Relaxed crystal structures

Y4Sb3Te (Pmmm), relaxed in r2SCAN+rVV10:
{"group": "Pmmm", "cell": {"a": 4.365, "b": 6.171, "c": 8.731}, "sites": [["Y", "1a", 0, 0, 0], ["Y", "1c", 0, 0, 0.5], ["Y", "2t", 0.5, 0.5, 0.2419], ["Sb", "1e", 0, 0.5, 0], ["Sb", "2s", 0.5, 0, 0.2518], ["Te", "1g", 0, 0.5, 0.5]]}

La4Sb3Te (Pmmm), relaxed in r2SCAN+rVV10:
{"group": "Pmmm", "cell": {"a": 4.605, "b": 6.507, "c": 9.219}, "sites": [["La", "1a", 0, 0, 0], ["La", "1c", 0, 0, 0.5], ["La", "2t", 0.5, 0.5, 0.2432], ["Sb", "1e", 0, 0.5, 0], ["Sb", "2s", 0.5, 0, 0.2521], ["Te", "1g", 0, 0.5, 0.5]]}

BaLa3Sb2Te2 (P4/mmm), relaxed in r2SCAN+rVV10:
{"group": "P4/mmm", "cell": {"a": 4.675, "c": 13.254}, "sites": [["Ba", "1a", 0, 0, 0], ["Te", "1c", 0.5, 0.5, 0], ["Sb", "2g", 0, 0, 0.2586], ["La", "2h", 0.5, 0.5, 0.2519], ["La", "1b", 0, 0, 0.5], ["Te", "1d", 0.5, 0.5, 0.5]]}

Ac2SbTe (P4/mmm), relaxed in r2SCAN+rVV10:
{"group": "P4/mmm", "cell": {"a": 4.752, "c": 6.713}, "sites": [["Ac", "1a", 0, 0, 0], ["Te", "1c", 0.5, 0.5, 0], ["Sb", "1b", 0, 0, 0.5], ["Ac", "1d", 0.5, 0.5, 0.5]]}

BaAc5Sb2Te4 (P4/mmm), relaxed in r2SCAN+rVV10:
{"group": "P4/mmm", "cell": {"a": 4.771, "c": 20.241}, "sites": [["Ba", "1a", 0, 0, 0], ["Te", "1c", 0.5, 0.5, 0], ["Te", "2g", 0, 0, 0.1684], ["Ac", "2h", 0.5, 0.5, 0.1706], ["Ac", "2g", 0, 0, 0.3343], ["Sb", "2h", 0.5, 0.5, 0.3344], ["Te", "1b", 0, 0, 0.5], ["Ac", "1d", 0.5, 0.5, 0.5]]}

BaAc5Sb2Te3S (P4/mmm), relaxed in r2SCAN+rVV10:
{"group": "P4/mmm", "cell": {"a": 4.72, "c": 19.898}, "sites": [["Ba", "1a", 0, 0, 0], ["S", "1c", 0.5, 0.5, 0], ["Te", "2g", 0, 0, 0.166], ["Ac", "2h", 0.5, 0.5, 0.1587], ["Ac", "2g", 0, 0, 0.3325], ["Sb", "2h", 0.5, 0.5, 0.3296], ["Te", "1b", 0, 0, 0.5], ["Ac", "1d", 0.5, 0.5, 0.5]]}

BaAc5Sb2TeS3 (P4/mmm), no spin, relaxed in r2SCAN+rVV10:
{"group": "P4/mmm", "cell": {"a": 4.599, "c": 19.3}, "sites": [["Ba", "1a", 0, 0, 0], ["S", "1c", 0.5, 0.5, 0], ["S", "2g", 0, 0, 0.1611], ["Ac", "2h", 0.5, 0.5, 0.1577], ["Ac", "2g", 0, 0, 0.3203], ["Sb", "2h", 0.5, 0.5, 0.3278], ["Te", "1b", 0, 0, 0.5], ["Ac", "1d", 0.5, 0.5, 0.5]]}

BaAc6Sb4Te2Se (I4/mmm), relaxed in r2SCAN+rVV10:
{"group": "I4/mmm", "cell": {"a": 4.753, "c": 46.97}, "sites": [["Ba", "2a", 0, 0, 0], ["Se", "2b", 0, 0, 0.5], ["Te", "4e", 0, 0, 0.0716], ["Ac", "4e", 0, 0, 0.1438], ["Sb", "4e", 0, 0, 0.2143], ["Ac", "4e", 0, 0, 0.2861], ["Sb", "4e", 0, 0, 0.3595], ["Ac", "4e", 0, 0, 0.4304]]}

BaAc6Sb4Te2Se (I4/mmm), relaxed in PBEsol:
{"group": "I4/mmm", "cell": {"a": 4.703, "c": 46.462}, "sites": [["Ba", "2a", 0, 0, 0], ["Se", "2b", 0, 0, 0.5], ["Te", "4e", 0, 0, 0.0717], ["Ac", "4e", 0, 0, 0.1439], ["Sb", "4e", 0, 0, 0.2144], ["Ac", "4e", 0, 0, 0.2861], ["Sb", "4e", 0, 0, 0.3594], ["Ac", "4e", 0, 0, 0.4304]]}

BaAc7Sb5Te2Se (P4/mmm), relaxed in r2SCAN+rVV10:
{"group": "P4/mmm", "cell": {"a": 4.758, "c": 26.863}, "sites": [["Ba", "1a", 0, 0, 0], ["Se", "1c", 0.5, 0.5, 0], ["Te", "2g", 0, 0, 0.125], ["Ac", "2h", 0.5, 0.5, 0.1216], ["Ac", "2g", 0, 0, 0.2514], ["Sb", "2h", 0.5, 0.5, 0.2456], ["Sb", "2g", 0, 0, 0.3743], ["Ac", "2h", 0.5, 0.5, 0.3744], ["Ac", "1b", 0, 0, 0.5], ["Sb", "1d", 0.5, 0.5, 0.5]]}

RaAc7Sb5Te2Se (P4/mmm), relaxed in r2SCAN+rVV10:
{"group": "P4/mmm", "cell": {"a": 4.769, "c": 26.981}, "sites": [["Ra", "1a", 0, 0, 0], ["Se", "1c", 0.5, 0.5, 0], ["Te", "2g", 0, 0, 0.1273], ["Ac", "2h", 0.5, 0.5, 0.1235], ["Ac", "2g", 0, 0, 0.2527], ["Sb", "2h", 0.5, 0.5, 0.2467], ["Sb", "2g", 0, 0, 0.3749], ["Ac", "2h", 0.5, 0.5, 0.375], ["Ac", "1b", 0, 0, 0.5], ["Sb", "1d", 0.5, 0.5, 0.5]]}

RaAc9Sb6Te3Se (P4/mmm), relaxed in r2SCAN+rVV10:
{"group": "P4/mmm", "cell": {"a": 4.765, "c": 33.72}, "sites": [["Ra", "1a", 0, 0, 0], ["Se", "1c", 0.5, 0.5, 0], ["Te", "2g", 0, 0, 0.1018], ["Ac", "2h", 0.5, 0.5, 0.099], ["Ac", "2g", 0, 0, 0.202], ["Sb", "2h", 0.5, 0.5, 0.1977], ["Sb", "2g", 0, 0, 0.3001], ["Ac", "2h", 0.5, 0.5, 0.2994], ["Ac", "2g", 0, 0, 0.3981], ["Sb", "2h", 0.5, 0.5, 0.4011], ["Te", "1b", 0, 0, 0.5], ["Ac", "1d", 0.5, 0.5, 0.5]]}

BaAc7Sb5Te2Se (R3m), relaxed in r2SCAN+rVV10:
{"group": "R3m", "cell": {"a": 4.758, "c": 93.151}, "sites": [["Ba", "3a", 0, 0, 0], ["Te", "3a", 0, 0, 0.6893], ["Ac", "3a", 0, 0, 0.3777], ["Sb", "3a", 0, 0, 0.0643], ["Ac", "3a", 0, 0, 0.7522], ["Sb", "3a", 0, 0, 0.4398], ["Ac", "3a", 0, 0, 0.1264], ["Se", "3a", 0, 0, 0.8123], ["Ac", "3a", 0, 0, 0.498], ["Sb", "3a", 0, 0, 0.1847], ["Ac", "3a", 0, 0, 0.8727], ["Sb", "3a", 0, 0, 0.5601], ["Ac", "3a", 0, 0, 0.2476], ["Sb", "3a", 0, 0, 0.9357], ["Ac", "3a", 0, 0, 0.6222], ["Te", "3a", 0, 0, 0.3107]]}

BaAc7Sb5Te2Se (Pmmm), relaxed in r2SCAN+rVV10:
{"group": "Pmmm", "cell": {"a": 4.75, "b": 6.732, "c": 19.027}, "sites": [["Ba", "1a", 0, 0, 0], ["Sb", "1e", 0, 0.5, 0], ["Ac", "2t", 0.5, 0.5, 0.1267], ["Te", "2s", 0.5, 0, 0.1315], ["Ac", "2q", 0, 0, 0.2578], ["Sb", "2r", 0, 0.5, 0.2537], ["Ac", "2t", 0.5, 0.5, 0.3797], ["Sb", "2s", 0.5, 0, 0.3787], ["Ac", "1c", 0, 0, 0.5], ["Se", "1g", 0, 0.5, 0.5]]}
